Relaxed structures from a DFT study of interstitial Cl at the Frank partial of interstitial type in Si (Fd-3m)

They can include metastable forms and reference structures, such as a clean host or a free molecule. Learned potentials proposed many of the starting structures, and made any amorphous part.

The defect in the dipole's cell (ClSi624, net moment 1 μB), relaxed in r2SCAN:
625
Lattice="20.0514 -20.3168 -0.0005 20.2121 20.3168 -0.0013 0 0 15.3992" pbc="T T T"
Si 25.35 -12.404 0.021
Si 18.639 -9.759 0.019
Si 14.11 -9.147 0.005
Si 20.889 -9.016 0.04
Si 14.135 -6.756 0.044
Si 18.805 9.022 0.039
Si 25.575 9.237 0.02
Si 21.052 9.777 0.019
Si 14.346 12.386 0.025
Si 25.367 -10.064 0.061
Si 27.654 -9.544 0.106
Si 27.656 -7.167 0.126
Si 20.916 -6.666 0.08
Si 23.196 -5.986 0.101
Si 16.368 -5.891 0.068
Si 23.238 -3.61 0.143
Si 16.385 -3.512 0.119
Si 11.806 -2.798 0.122
Si 18.662 -2.737 0.13
Si 21.033 2.751 0.128
Si 27.906 2.836 0.094
Si 23.306 3.535 0.12
Si 16.454 3.604 0.141
Si 23.326 5.923 0.066
Si 16.5 5.979 0.1
Si 9.777 6.553 0.133
Si 18.778 6.671 0.079
Si 25.534 6.86 0.079
Si 12.044 7.129 0.121
Si 12.045 9.507 0.107
Si 14.328 10.045 0.061
Si 29.932 -6.625 0.151
Si 29.959 -4.25 0.223
Si 25.525 -2.91 0.172
Si 18.713 -0.366 0.192
Si 20.986 0.377 0.195
Si 14.169 2.894 0.168
Si 9.756 4.159 0.177
Si 25.514 -0.486 0.286
Si 14.18 0.476 0.281
Si 11.919 -0.289 0.426
Si 27.77 0.274 0.429
Si 8.3 -1.329 1.472
Si 31.373 1.343 1.473
Si 6.013 -1.128 1.595
Si 33.663 1.144 1.602
Si 35.846 -1.949 1.742
Si 33.737 -1.118 1.663
Si 5.949 1.131 1.652
Si 3.837 1.957 1.738
Si 37.802 1.983 1.735
Si 22.085 18.359 1.731
Si 19.738 -19.143 1.752
Si 17.543 -15.992 1.833
Si 6.394 -4.751 1.844
Si 8.513 -3.621 1.843
Si 31.172 3.647 1.831
Si 33.288 4.788 1.834
Si 22.132 16.02 1.833
Si 19.937 19.163 1.752
Si 24.111 -16.061 1.869
Si 19.741 -15.203 1.852
Si 26.438 -13.258 1.945
Si 13.064 -13.199 1.866
Si 19.743 -12.872 1.897
Si 15.248 -12.224 1.887
Si 21.98 -12.149 1.919
Si 15.263 -9.865 1.925
Si 10.805 -9.554 1.891
Si 17.493 -9.016 1.947
Si 10.866 -7.18 1.887
Si 33.339 -4.744 1.901
Si 35.631 -4.251 1.871
Si 6.356 4.736 1.899
Si 28.831 7.225 1.883
Si 22.201 9.039 1.947
Si 28.894 9.602 1.888
Si 24.42 9.92 1.939
Si 17.713 12.152 1.92
Si 24.436 12.273 1.894
Si 19.945 12.888 1.896
Si 13.259 13.246 1.948
Si 26.623 13.243 1.871
Si 19.942 15.219 1.854
Si 28.742 -10.456 2.034
Si 22.003 -9.814 1.961
Si 24.281 -9.193 1.986
Si 24.305 -6.83 2.023
Si 17.515 -6.654 1.988
Si 26.588 -6.219 2.049
Si 12.98 -6.013 1.972
Si 19.777 -5.885 2.008
Si 12.975 -3.582 2.036
Si 24.468 2.741 2.044
Si 26.722 3.605 2.02
Si 19.919 5.895 2.007
Si 26.72 6.051 1.962
Si 13.112 6.197 2.047
Si 22.178 6.674 1.99
Si 15.391 6.822 2.022
Si 8.692 7.484 2.043
Si 15.416 9.183 1.987
Si 17.69 9.817 1.96
Si 10.962 10.414 2.04
Si 31.014 -7.531 2.058
Si 26.625 -3.811 2.087
Si 19.812 -3.522 2.05
Si 28.903 -3.173 2.142
Si 22.099 -2.795 2.07
Si 15.233 -2.729 2.051
Si 22.124 -0.418 2.125
Si 17.576 0.424 2.125
Si 17.599 2.799 2.068
Si 10.792 3.154 2.136
Si 19.885 3.531 2.051
Si 13.072 3.795 2.083
Si 15.31 -0.336 2.178
Si 24.387 0.345 2.179
Si 28.815 -0.724 2.441
Si 10.881 0.721 2.426
Si 8.827 -0.06 3.334
Si 30.861 0.074 3.344
Si 5.035 -1.914 3.542
Si 32.534 -1.592 3.581
Si 2.88 -1.152 3.646
Si 36.793 1.172 3.647
Si 7.15 1.599 3.572
Si 34.636 1.941 3.552
Si 20.749 -18.34 3.682
Si 36.838 -1.142 3.667
Si 2.837 1.16 3.664
Si 18.925 18.357 3.681
Si 20.819 -15.998 3.773
Si 23.038 -15.264 3.796
Si 16.449 -15.224 3.765
Si 23.071 -12.952 3.841
Si 16.416 -12.901 3.807
Si 18.631 -12.098 3.825
Si 11.951 -10.218 3.815
Si 7.588 -7.692 3.794
Si 9.716 -6.525 3.801
Si 5.186 -4.201 3.756
Si 9.739 -4.139 3.788
Si 32.252 -3.88 3.82
Si 7.442 3.881 3.82
Si 29.948 4.175 3.78
Si 34.491 4.233 3.751
Si 29.979 6.566 3.797
Si 32.107 7.735 3.793
Si 25.591 9.188 3.849
Si 27.747 10.261 3.812
Si 21.057 12.119 3.824
Si 23.261 12.948 3.805
Si 16.622 12.955 3.841
Si 16.651 15.269 3.797
Si 23.227 15.264 3.765
Si 18.864 16.014 3.774
Si 25.352 -12.399 3.87
Si 25.37 -10.057 3.908
Si 18.64 -9.758 3.867
Si 14.108 -9.15 3.852
Si 20.891 -9.014 3.889
Si 14.134 -6.759 3.892
Si 20.919 -6.663 3.929
Si 23.199 -5.98 3.95
Si 16.368 -5.892 3.917
Si 23.334 5.91 3.913
Si 16.498 5.977 3.949
Si 18.775 6.67 3.927
Si 25.565 6.789 3.886
Si 18.803 9.021 3.888
Si 21.048 9.777 3.865
Si 14.328 10.047 3.909
Si 14.346 12.39 3.872
Si 27.657 -9.534 3.953
Si 27.657 -7.153 3.969
Si 29.922 -6.575 3.983
Si 29.941 -4.175 4.031
Si 23.243 -3.604 3.991
Si 16.385 -3.514 3.968
Si 25.529 -2.898 4.019
Si 11.806 -2.8 3.97
Si 18.662 -2.738 3.979
Si 18.714 -0.367 4.043
Si 20.988 0.374 4.043
Si 21.04 2.747 3.977
Si 27.889 2.824 3.967
Si 14.168 2.893 4.017
Si 23.317 3.529 3.965
Si 16.454 3.603 3.989
Si 9.756 4.158 4.027
Si 9.778 6.552 3.982
Si 12.045 7.124 3.97
Si 12.048 9.499 3.954
Si 25.517 -0.475 4.131
Si 14.18 0.476 4.13
Si 11.92 -0.29 4.276
Si 27.771 0.3 4.288
Si 8.3 -1.329 5.32
Si 31.376 1.355 5.334
Si 6.013 -1.129 5.446
Si 33.726 -1.116 5.515
Si 5.95 1.131 5.503
Si 33.663 1.147 5.459
Si 19.733 -19.143 5.601
Si 35.837 -1.947 5.591
Si 3.839 1.957 5.588
Si 37.795 1.983 5.585
Si 22.087 18.359 5.581
Si 19.94 19.164 5.598
Si 24.11 -16.061 5.718
Si 17.544 -15.992 5.685
Si 19.742 -15.203 5.703
Si 13.066 -13.196 5.713
Si 19.743 -12.872 5.746
Si 15.25 -12.222 5.735
Si 10.806 -9.553 5.737
Si 10.866 -7.179 5.734
Si 6.394 -4.751 5.685
Si 33.34 -4.742 5.745
Si 35.632 -4.25 5.717
Si 8.513 -3.621 5.688
Si 31.173 3.657 5.681
Si 6.356 4.736 5.747
Si 33.289 4.792 5.686
Si 28.83 7.229 5.73
Si 28.895 9.605 5.734
Si 24.435 12.275 5.723
Si 19.945 12.888 5.746
Si 26.623 13.243 5.706
Si 19.941 15.219 5.703
Si 22.132 16.02 5.686
Si 26.438 -13.258 5.794
Si 21.98 -12.149 5.768
Si 15.263 -9.864 5.773
Si 22.004 -9.814 5.81
Si 24.281 -9.193 5.835
Si 17.493 -9.015 5.795
Si 17.515 -6.653 5.837
Si 12.98 -6.013 5.819
Si 26.72 6.053 5.818
Si 22.177 6.674 5.829
Si 22.2 9.039 5.79
Si 15.417 9.183 5.834
Si 17.69 9.817 5.81
Si 24.418 9.923 5.75
Si 17.713 12.153 5.769
Si 13.259 13.248 5.794
Si 28.741 -10.456 5.879
Si 31.012 -7.529 5.878
Si 24.305 -6.83 5.871
Si 26.588 -6.219 5.896
Si 19.778 -5.885 5.857
Si 26.626 -3.811 5.93
Si 12.975 -3.581 5.884
Si 19.813 -3.522 5.899
Si 22.1 -2.795 5.918
Si 15.233 -2.728 5.9
Si 24.468 2.741 5.9
Si 17.598 2.798 5.916
Si 19.884 3.531 5.894
Si 26.721 3.606 5.891
Si 13.072 3.795 5.933
Si 19.918 5.895 5.853
Si 13.112 6.197 5.898
Si 15.391 6.821 5.87
Si 8.692 7.485 5.891
Si 10.961 10.416 5.875
Si 28.904 -3.168 5.99
Si 22.125 -0.419 5.976
Si 15.31 -0.336 6.028
Si 24.389 0.343 6.028
Si 17.575 0.424 5.974
Si 10.792 3.154 5.986
Si 28.811 -0.719 6.298
Si 10.881 0.72 6.276
Si 8.827 -0.062 7.184
Si 30.856 0.086 7.203
Si 5.035 -1.92 7.392
Si 32.524 -1.593 7.435
Si 7.151 1.599 7.422
Si 34.631 1.941 7.411
Si 20.75 -18.342 7.529
Si 2.881 -1.153 7.497
Si 36.845 -1.142 7.51
Si 2.838 1.158 7.512
Si 36.789 1.172 7.5
Si 18.931 18.356 7.526
Si 20.82 -16.001 7.623
Si 23.038 -15.266 7.646
Si 16.449 -15.225 7.616
Si 7.583 -7.673 7.636
Si 9.716 -6.516 7.645
Si 5.19 -4.208 7.604
Si 9.738 -4.133 7.635
Si 29.955 4.191 7.628
Si 34.49 4.235 7.604
Si 29.987 6.584 7.645
Si 32.114 7.745 7.64
Si 27.741 10.288 7.646
Si 16.649 15.269 7.646
Si 23.232 15.253 7.613
Si 18.863 16.014 7.623
Si 23.069 -12.955 7.69
Si 16.418 -12.901 7.655
Si 25.35 -12.404 7.719
Si 18.633 -12.099 7.674
Si 11.954 -10.209 7.662
Si 18.639 -9.759 7.716
Si 14.111 -9.146 7.7
Si 20.889 -9.017 7.738
Si 14.135 -6.755 7.74
Si 32.26 -3.887 7.667
Si 7.442 3.882 7.67
Si 25.528 6.87 7.685
Si 18.805 9.022 7.737
Si 25.573 9.243 7.674
Si 21.052 9.777 7.712
Si 21.06 12.118 7.673
Si 14.345 12.387 7.717
Si 23.27 12.933 7.652
Si 16.622 12.955 7.69
Si 25.367 -10.064 7.756
Si 27.653 -9.544 7.801
Si 27.654 -7.167 7.812
Si 20.916 -6.666 7.778
Si 29.928 -6.62 7.813
Si 23.196 -5.987 7.799
Si 16.368 -5.891 7.765
Si 29.96 -4.245 7.833
Si 23.24 -3.612 7.839
Si 16.385 -3.512 7.817
Si 11.806 -2.798 7.818
Si 18.662 -2.738 7.827
Si 21.031 2.75 7.824
Si 27.902 2.837 7.839
Si 23.303 3.535 7.807
Si 16.454 3.604 7.838
Si 23.325 5.924 7.759
Si 16.5 5.979 7.798
Si 9.777 6.553 7.831
Si 18.777 6.671 7.775
Si 12.043 7.13 7.818
Si 12.044 9.508 7.8
Si 14.327 10.045 7.756
Si 25.528 -2.916 7.866
Si 18.713 -0.366 7.893
Si 20.987 0.377 7.891
Si 14.169 2.894 7.867
Si 9.756 4.159 7.876
Si 25.516 -0.495 7.976
Si 14.18 0.476 7.98
Si 11.92 -0.289 8.125
Si 27.767 0.256 8.171
Si 8.3 -1.33 9.171
Si 31.357 1.345 9.215
Si 6.012 -1.131 9.295
Si 33.65 1.142 9.313
Si 19.738 -19.145 9.449
Si 35.854 -1.951 9.433
Si 33.745 -1.123 9.353
Si 5.95 1.13 9.352
Si 3.838 1.957 9.438
Si 37.802 1.98 9.432
Si 22.087 18.355 9.43
Si 19.939 19.161 9.448
Si 17.546 -15.995 9.534
Si 6.395 -4.754 9.539
Si 8.514 -3.623 9.539
Si 31.161 3.671 9.537
Si 33.29 4.795 9.54
Si 22.135 16.014 9.533
Si 24.111 -16.062 9.568
Si 19.742 -15.206 9.553
Si 26.437 -13.258 9.644
Si 13.071 -13.189 9.56
Si 19.74 -12.875 9.596
Si 15.256 -12.221 9.583
Si 21.977 -12.154 9.618
Si 15.264 -9.861 9.622
Si 10.811 -9.534 9.582
Si 17.495 -9.015 9.644
Si 10.864 -7.164 9.581
Si 33.341 -4.755 9.592
Si 35.631 -4.251 9.568
Si 26.627 3.807 9.606
Si 6.356 4.736 9.598
Si 26.677 6.201 9.609
Si 28.837 7.287 9.561
Si 22.201 9.044 9.641
Si 28.888 9.649 9.571
Si 24.425 9.915 9.615
Si 17.714 12.152 9.617
Si 24.439 12.269 9.582
Si 19.947 12.887 9.595
Si 13.261 13.238 9.641
Si 26.626 13.238 9.561
Si 19.942 15.218 9.552
Si 28.741 -10.457 9.73
Si 21.998 -9.821 9.66
Si 24.276 -9.205 9.684
Si 31.012 -7.526 9.736
Si 24.296 -6.846 9.719
Si 17.515 -6.652 9.686
Si 26.58 -6.248 9.743
Si 12.983 -6.007 9.668
Si 19.777 -5.886 9.706
Si 12.975 -3.578 9.733
Si 19.811 -3.521 9.748
Si 15.234 -2.727 9.749
Si 24.449 2.766 9.75
Si 19.881 3.534 9.745
Si 19.918 5.898 9.704
Si 13.112 6.2 9.747
Si 22.176 6.682 9.68
Si 15.392 6.823 9.72
Si 8.692 7.484 9.741
Si 15.417 9.184 9.684
Si 17.691 9.817 9.659
Si 10.96 10.418 9.73
Si 26.624 -3.849 9.77
Si 28.939 -3.324 9.795
Si 22.1 -2.797 9.766
Si 22.124 -0.413 9.826
Si 17.575 0.425 9.824
Si 17.597 2.8 9.766
Si 10.792 3.155 9.835
Si 13.072 3.797 9.782
Si 15.31 -0.335 9.878
Si 24.394 0.347 9.859
Si 28.886 -0.955 10.078
Si 10.88 0.72 10.125
Si 8.827 -0.062 11.034
Si 30.893 -0.02 11.043
Si 5.035 -1.92 11.242
Si 32.577 -1.639 11.279
Si 2.88 -1.155 11.346
Si 36.797 1.169 11.346
Si 7.15 1.598 11.271
Si 34.641 1.938 11.253
Si 20.751 -18.343 11.379
Si 36.842 -1.145 11.363
Si 2.838 1.157 11.362
Si 18.929 18.355 11.378
Si 20.82 -16.001 11.473
Si 23.038 -15.267 11.496
Si 16.451 -15.227 11.465
Si 23.068 -12.955 11.54
Si 16.414 -12.904 11.507
Si 18.628 -12.104 11.525
Si 11.968 -10.159 11.515
Si 7.585 -7.679 11.495
Si 9.717 -6.52 11.501
Si 5.19 -4.208 11.455
Si 9.738 -4.135 11.488
Si 32.266 -3.918 11.522
Si 7.442 3.881 11.52
Si 34.494 4.23 11.452
Si 30.031 4.442 11.474
Si 30.026 6.763 11.498
Si 32.164 7.816 11.492
Si 25.581 9.225 11.549
Si 27.748 10.277 11.513
Si 21.059 12.118 11.524
Si 23.27 12.934 11.506
Si 16.623 12.953 11.54
Si 16.651 15.267 11.495
Si 23.232 15.253 11.465
Si 18.865 16.012 11.473
Si 25.35 -12.405 11.57
Si 25.366 -10.065 11.608
Si 18.633 -9.765 11.567
Si 14.126 -9.127 11.552
Si 20.882 -9.028 11.588
Si 14.14 -6.742 11.592
Si 20.903 -6.681 11.628
Si 23.181 -6.016 11.649
Si 16.373 -5.885 11.616
Cl 28.439 1.611 11.63
Si 27.766 3.693 11.629
Si 23.323 5.932 11.612
Si 16.499 5.98 11.649
Si 18.777 6.672 11.627
Si 25.542 6.842 11.583
Si 18.805 9.023 11.587
Si 21.052 9.778 11.565
Si 14.328 10.045 11.608
Si 14.345 12.387 11.57
Si 27.654 -9.546 11.653
Si 27.656 -7.169 11.668
Si 29.929 -6.617 11.685
Si 29.96 -4.238 11.734
Si 23.207 -3.651 11.69
Si 16.387 -3.508 11.668
Si 25.494 -2.998 11.715
Si 11.807 -2.799 11.67
Si 18.664 -2.735 11.678
Si 18.714 -0.364 11.742
Si 20.987 0.381 11.742
Si 21.028 2.753 11.675
Si 14.168 2.895 11.717
Si 16.454 3.605 11.689
Si 23.295 3.551 11.661
Si 9.756 4.159 11.726
Si 9.777 6.553 11.682
Si 12.044 7.13 11.669
Si 12.045 9.507 11.652
Si 25.404 -0.587 11.829
Si 14.18 0.477 11.83
Si 27.717 -0.484 12.043
Si 11.919 -0.289 11.975
Si 8.299 -1.33 13.022
Si 31.398 1.326 13
Si 6.012 -1.13 13.145
Si 33.75 -1.131 13.214
Si 5.95 1.13 13.202
Si 33.68 1.133 13.16
Si 19.738 -19.145 13.299
Si 35.858 -1.956 13.294
Si 3.838 1.957 13.287
Si 37.802 1.98 13.282
Si 22.086 18.355 13.281
Si 19.938 19.161 13.299
Si 24.11 -16.062 13.418
Si 17.546 -15.995 13.384
Si 19.742 -15.206 13.403
Si 13.068 -13.195 13.418
Si 19.74 -12.876 13.446
Si 15.253 -12.224 13.438
Si 10.811 -9.536 13.446
Si 10.865 -7.166 13.44
Si 6.395 -4.754 13.39
Si 35.635 -4.256 13.42
Si 8.514 -3.623 13.391
Si 31.153 3.647 13.359
Si 6.356 4.736 13.448
Si 33.279 4.787 13.376
Si 24.439 12.269 13.437
Si 19.946 12.887 13.446
Si 26.626 13.239 13.416
Si 19.942 15.218 13.403
Si 22.135 16.015 13.385
Si 26.437 -13.258 13.494
Si 21.976 -12.154 13.469
Si 15.263 -9.863 13.476
Si 21.998 -9.821 13.511
Si 24.275 -9.206 13.537
Si 17.493 -9.016 13.497
Si 17.514 -6.653 13.539
Si 12.983 -6.008 13.522
Si 33.344 -4.757 13.454
Si 22.177 6.681 13.537
Si 28.835 7.283 13.452
Si 22.201 9.044 13.495
Si 15.417 9.185 13.536
Si 28.889 9.647 13.451
Si 17.691 9.817 13.51
Si 24.424 9.915 13.477
Si 17.713 12.153 13.469
Si 13.262 13.237 13.498
Si 28.741 -10.457 13.582
Si 31.014 -7.532 13.598
Si 24.295 -6.848 13.574
Si 26.579 -6.252 13.6
Si 19.777 -5.886 13.558
Si 26.61 -3.854 13.647
Si 12.975 -3.578 13.586
Si 19.811 -3.52 13.6
Si 22.1 -2.796 13.62
Si 15.234 -2.727 13.6
Si 17.597 2.8 13.617
Si 24.447 2.765 13.587
Si 19.882 3.534 13.599
Si 13.072 3.797 13.633
Si 19.918 5.898 13.555
Si 13.112 6.2 13.598
Si 26.682 6.181 13.554
Si 15.392 6.823 13.571
Si 8.692 7.484 13.592
Si 10.961 10.414 13.584
Si 28.915 -3.316 13.734
Si 22.124 -0.412 13.675
Si 15.31 -0.335 13.728
Si 17.575 0.425 13.674
Si 24.393 0.351 13.74
Si 10.793 3.155 13.686
Si 26.641 3.771 13.672
Si 10.88 0.721 13.976
Si 28.848 -0.94 14.114
Si 8.827 -0.062 14.884
Si 30.875 0.057 14.872
Si 5.034 -1.919 15.093
Si 32.546 -1.606 15.132
Si 7.15 1.599 15.121
Si 34.646 1.941 15.103
Si 20.75 -18.342 15.229
Si 2.879 -1.153 15.196
Si 36.845 -1.143 15.218
Si 2.838 1.158 15.212
Si 36.8 1.171 15.199
Si 18.931 18.356 15.231
Si 20.82 -16.001 15.324
Si 23.038 -15.266 15.346
Si 16.446 -15.225 15.312
Si 5.189 -4.207 15.306
Si 9.738 -4.133 15.341
Si 29.962 4.182 15.323
Si 34.485 4.234 15.294
Si 29.986 6.577 15.348
Si 32.113 7.742 15.344
Si 16.652 15.267 15.349
Si 23.232 15.253 15.316
Si 18.864 16.013 15.324
Si 23.069 -12.955 15.391
Si 16.417 -12.902 15.358
Si 18.632 -12.1 15.376
Si 11.953 -10.211 15.368
Si 7.583 -7.675 15.352
Si 9.716 -6.517 15.356
Si 32.256 -3.894 15.371
Si 7.442 3.882 15.369
Si 27.741 10.286 15.378
Si 21.059 12.118 15.375
Si 23.27 12.933 15.359
Si 16.622 12.953 15.392
